Relaxed crystal structures

Cd3Al2Se6 (R3), relaxed in r2SCAN+rVV10:
{"group": "R3", "cell": {"a": 7.199, "c": 19.952}, "sites": [["Cd", "9b", 0.0051, 0.3046, 0], ["Al", "3a", 0, 0, 0.1691], ["Al", "3a", 0, 0, 0.5038], ["Se", "3a", 0, 0, 0.2884], ["Se", "3a", 0, 0, 0.6246], ["Se", "3a", 0, 0, 0.933], ["Se", "9b", 0.0298, 0.3333, 0.1321]]}

AgAl5Se8 (P-42m), relaxed in r2SCAN+rVV10:
{"group": "P-42m", "cell": {"a": 5.443, "c": 11.567}, "sites": [["Ag", "1a", 0, 0, 0], ["Al", "1b", 0.5, 0.5, 0.5], ["Al", "4m", 0, 0.5, 0.2567], ["Se", "4n", 0.2363, 0.2363, 0.3887], ["Se", "4n", 0.2683, 0.2683, 0.8604]]}
